Relaxed structures: R-3 BiI3(0001) on R-3m Ca2AsI(0001)

2 cells of BiI3(0001) on 6 of Ca2AsI(0001), with [1-210] along [1-100]; the film is strained by +0.2% and +0.2% in the plane and +0.3% along its normal. The learned potential PET-MAD placed the film on the substrate, for up to three pairs of terminations. DFT then relaxed up to 6 Å on each side of the interface, with the rest of the substrate held and the rest of the film rigid, and the same atoms of each slab alone.

The interface (18 As, 12 Bi, 36 Ca and 54 I atoms), relaxed in r2SCAN+rVV10:
120
Lattice="-6.5579 -3.7862 0 6.5579 -11.3587 0 0 0 56" pbc="T T F"
I 4.244 -10.173 6.872
I 2.058 -6.387 6.872
I -0.128 -2.601 6.872
Ca 4.221 -7.662 8.886
Ca 2.035 -3.876 8.886
Ca -0.151 -0.089 8.886
Ca 2.301 -11.297 9.078
Ca 0.115 -7.511 9.078
Ca -2.071 -3.725 9.078
As -0.002 -12.624 10.306
As -2.188 -8.838 10.306
As -4.374 -5.052 10.306
As 2.182 -8.841 10.565
As -0.004 -5.055 10.565
As -2.19 -1.269 10.565
Ca -0.058 -10.132 11.831
Ca -2.244 -6.346 11.831
Ca -4.43 -2.56 11.831
Ca 4.423 -10.07 11.913
Ca 2.237 -6.284 11.913
Ca 0.051 -2.498 11.913
I 2.186 -11.359 14.123
I 0 -7.572 14.123
I 4.372 -7.572 14.123
I -2.186 -3.786 14.123
I 2.186 -3.786 14.123
I 0 0 14.123
Ca 0 -12.621 16.381
Ca -2.186 -8.835 16.381
Ca 2.186 -8.835 16.381
Ca -4.372 -5.048 16.381
Ca 0 -5.048 16.381
Ca -2.186 -1.262 16.381
As 0 -10.097 17.824
As 4.372 -10.097 17.824
As -2.186 -6.31 17.824
As 2.186 -6.31 17.824
As -4.372 -2.524 17.824
As 0 -2.524 17.824
Ca 2.186 -11.359 19.267
Ca 0 -7.572 19.267
Ca 4.372 -7.572 19.267
Ca -2.186 -3.786 19.267
Ca 2.186 -3.786 19.267
Ca 0 0 19.267
I 0 -12.621 21.526
I -2.186 -8.835 21.526
I 2.186 -8.835 21.526
I -4.372 -5.048 21.526
I 0 -5.048 21.526
I -2.186 -1.262 21.526
Ca 4.327 -10.12 23.73
Ca 2.139 -6.332 23.73
Ca -0.05 -2.549 23.735
Ca 2.237 -13.851 23.807
Ca 0.053 -10.062 23.803
Ca -2.137 -6.276 23.808
As 0.007 -15.138 25.075
As -2.177 -11.349 25.066
As -4.367 -7.564 25.076
As 2.183 -11.355 25.32
As -0.003 -7.57 25.321
As -2.195 -3.787 25.326
Ca -0.108 -12.676 26.535
Ca -2.293 -8.894 26.535
Ca -4.488 -5.11 26.546
Ca 4.505 -12.534 26.721
Ca 2.328 -8.748 26.718
Ca 0.136 -4.967 26.722
I 4.506 -10.004 28.706
I 2.325 -6.232 28.706
I 0.101 -2.457 28.712
I 0.275 -12.489 31.796
I -1.967 -8.61 31.797
I 2.341 -8.726 31.853
I -4.132 -4.887 31.879
I 0.17 -4.884 31.936
I -2.003 -1.165 31.937
Bi 0.211 -14.991 33.648
Bi 2.382 -11.215 33.662
Bi -4.153 -7.419 33.653
Bi 0.203 -7.426 33.663
I 4.598 -9.955 35.433
I 2.394 -6.151 35.435
I 2.349 -13.732 35.475
I 0.198 -9.942 35.456
I -1.977 -6.196 35.476
I 0.255 -2.339 35.457
I 0.193 -12.451 38.785
I 4.569 -12.499 38.781
I -1.989 -8.713 38.781
I 2.425 -8.68 38.792
I -4.133 -4.894 38.792
I 0.193 -4.879 38.785
Bi -1.971 -11.208 40.603
Bi 2.397 -11.214 40.58
Bi -4.161 -7.427 40.58
Bi -1.971 -3.636 40.603
I 2.411 -13.707 42.397
I 0.231 -9.966 42.397
I 4.556 -9.953 42.394
I -2.002 -6.167 42.394
I 2.411 -6.134 42.397
I 0.232 -2.394 42.397
I 0.203 -12.489 45.672
I 4.604 -12.466 45.677
I -1.954 -8.68 45.677
I 2.389 -8.663 45.676
I -4.169 -4.877 45.676
I 0.203 -4.916 45.672
Bi 0.214 -14.993 47.473
Bi -1.97 -11.205 47.471
Bi 0.215 -7.421 47.473
Bi -1.97 -3.633 47.471
I 2.406 -13.745 49.265
I 0.194 -9.941 49.274
I 4.595 -9.928 49.263
I 2.406 -6.173 49.265
I -1.963 -6.142 49.263
I 0.194 -2.368 49.274

The strained slab of R-3 BiI3(0001) alone (12 Bi and 36 I atoms), relaxed in r2SCAN+rVV10:
48
Lattice="-6.5579 -3.7862 0 6.5579 -11.3587 0 0 0 30.72" pbc="T T F"
I 0.225 -12.464 6.686
I 4.571 -12.447 6.685
I -1.987 -8.656 6.687
I 2.385 -8.694 6.686
I -4.176 -4.908 6.684
I 0.225 -4.894 6.681
Bi 0.208 -14.988 8.48
Bi 2.392 -11.202 8.48
Bi -4.168 -7.415 8.48
Bi 0.204 -7.412 8.483
I 2.372 -13.725 10.277
I 4.589 -9.959 10.275
I 0.216 -9.92 10.276
I -1.969 -6.168 10.274
I 2.368 -6.149 10.279
I 0.213 -2.35 10.277
I 4.565 -12.486 13.547
I -1.993 -8.699 13.547
I 0.189 -12.438 13.551
I 2.421 -8.667 13.558
I -4.137 -4.88 13.558
I 0.189 -4.865 13.551
Bi 2.393 -11.2 15.346
Bi -4.165 -7.414 15.346
Bi -1.974 -11.194 15.369
Bi -1.974 -3.622 15.369
I 2.407 -13.693 17.163
I 0.228 -9.952 17.163
I 4.553 -9.939 17.16
I -2.005 -6.153 17.16
I 2.407 -6.121 17.163
I 0.228 -2.38 17.163
I 0.199 -12.475 20.438
I 4.6 -12.453 20.443
I -1.958 -8.666 20.443
I 2.386 -8.65 20.441
I -4.172 -4.864 20.441
I 0.199 -4.903 20.438
Bi 0.211 -14.979 22.239
Bi -1.974 -11.191 22.237
Bi 0.211 -7.407 22.239
Bi -1.974 -3.619 22.237
I 2.402 -13.731 24.031
I 0.19 -9.927 24.039
I 4.591 -9.914 24.029
I 2.402 -6.159 24.031
I -1.967 -6.128 24.029
I 0.19 -2.354 24.039
